Relaxed structures: Pbca HfO2(010) on F-43m GaP(110)

3 cells of HfO2(010) on 4 of GaP(110), with [001] along [001]; the film is strained by +4.2% and +1.7% in the plane and −2.5% along its normal. The learned potential PET-MAD placed the film on the substrate, for up to three pairs of terminations. DFT then relaxed up to 6 Å on each side of the interface, with the rest of the substrate held and the rest of the film rigid, and the same atoms of each slab alone.

The strained slab of Pbca HfO2(010) alone (48 Hf and 96 O atoms), relaxed in r2SCAN+rVV10:
144
Lattice="0 5.4344 0 -15.3709 0 0 0 0 32" pbc="T T F"
O -10.534 0.682 6.653
O -5.411 0.683 6.653
O -0.287 0.682 6.653
O -13.096 1.587 6.653
O -7.973 1.587 6.653
O -2.849 1.587 6.653
Hf -12.175 0.167 7.643
Hf -7.051 0.167 7.644
Hf -1.927 0.167 7.644
Hf -14.737 2.103 7.643
Hf -9.613 2.102 7.643
Hf -4.489 2.103 7.643
O -10.911 3.713 8.4
O -5.788 3.713 8.4
O -0.664 3.713 8.4
O -13.473 3.991 8.4
O -8.349 3.991 8.4
O -3.225 3.991 8.4
O -13.56 1.114 9.053
O -8.436 1.114 9.052
O -3.313 1.114 9.053
O -10.998 1.156 9.052
O -5.874 1.156 9.053
O -0.75 1.156 9.053
Hf -12.249 2.754 9.815
Hf -7.125 2.754 9.815
Hf -2.002 2.754 9.815
Hf -14.811 4.95 9.815
Hf -9.687 4.95 9.815
Hf -4.564 4.95 9.815
O -14.18 3.187 10.739
O -9.057 3.187 10.739
O -3.933 3.187 10.739
O -11.619 4.518 10.739
O -6.495 4.518 10.739
O -1.371 4.518 10.739
O -14.208 0.44 11.554
O -9.084 0.44 11.554
O -3.961 0.44 11.554
O -11.646 1.829 11.554
O -6.522 1.829 11.554
O -1.399 1.829 11.554
Hf -14.826 2.284 12.466
Hf -9.702 2.284 12.466
Hf -4.578 2.284 12.466
Hf -12.264 5.42 12.465
Hf -7.14 5.42 12.465
Hf -2.016 5.42 12.465
O -13.504 3.774 13.332
O -8.38 3.774 13.332
O -3.257 3.774 13.332
O -10.943 3.931 13.332
O -5.819 3.931 13.332
O -0.696 3.931 13.332
O -10.956 1.053 13.813
O -5.832 1.053 13.813
O -0.709 1.053 13.813
O -13.518 1.216 13.812
O -8.394 1.216 13.812
O -3.271 1.216 13.812
Hf -12.198 2.703 14.68
Hf -7.074 2.703 14.68
Hf -1.95 2.703 14.68
Hf -14.759 5 14.681
Hf -9.635 5 14.681
Hf -4.512 5 14.681
O -10.265 3.174 15.598
O -5.142 3.174 15.598
O -0.018 3.174 15.598
O -12.826 4.531 15.599
O -7.703 4.531 15.599
O -2.579 4.531 15.599
O -10.266 0.458 16.403
O -5.143 0.458 16.403
O -0.019 0.458 16.403
O -12.829 1.813 16.401
O -7.705 1.813 16.401
O -2.582 1.813 16.401
Hf -14.756 2.284 17.322
Hf -9.632 2.284 17.322
Hf -4.508 2.284 17.322
Hf -12.194 5.421 17.322
Hf -7.071 5.421 17.322
Hf -1.947 5.421 17.322
O -10.953 3.771 18.188
O -5.83 3.771 18.188
O -0.706 3.771 18.188
O -13.514 3.932 18.189
O -8.391 3.932 18.189
O -3.267 3.932 18.189
O -13.502 1.056 18.669
O -8.379 1.056 18.669
O -3.255 1.056 18.669
O -10.94 1.213 18.669
O -5.817 1.213 18.669
O -0.693 1.213 18.669
Hf -12.26 2.703 19.536
Hf -7.136 2.703 19.536
Hf -2.013 2.703 19.536
Hf -14.822 5 19.536
Hf -9.699 5 19.536
Hf -4.575 5 19.536
O -14.202 3.159 20.45
O -9.079 3.159 20.45
O -3.955 3.159 20.45
O -11.641 4.545 20.449
O -6.517 4.545 20.449
O -1.394 4.545 20.449
O -14.175 0.471 21.27
O -9.052 0.471 21.27
O -3.928 0.471 21.27
O -11.614 1.8 21.271
O -6.49 1.8 21.271
O -1.367 1.8 21.271
Hf -12.243 0.04 22.19
Hf -7.12 0.04 22.19
Hf -1.996 0.04 22.19
Hf -14.805 2.229 22.19
Hf -9.681 2.229 22.19
Hf -4.558 2.229 22.19
O -13.553 3.837 22.956
O -8.43 3.837 22.956
O -3.306 3.837 22.956
O -10.991 3.868 22.956
O -5.867 3.868 22.956
O -0.744 3.868 22.956
O -10.907 0.999 23.62
O -5.784 0.999 23.62
O -0.66 0.999 23.62
O -13.468 1.272 23.617
O -8.344 1.272 23.617
O -3.221 1.272 23.617
Hf -12.164 2.882 24.358
Hf -7.04 2.882 24.358
Hf -1.917 2.882 24.358
Hf -14.726 4.822 24.36
Hf -9.602 4.822 24.36
Hf -4.478 4.822 24.36
O -10.55 3.43 25.376
O -5.426 3.43 25.376
O -0.303 3.43 25.376
O -13.111 4.275 25.376
O -7.987 4.275 25.376
O -2.864 4.275 25.376
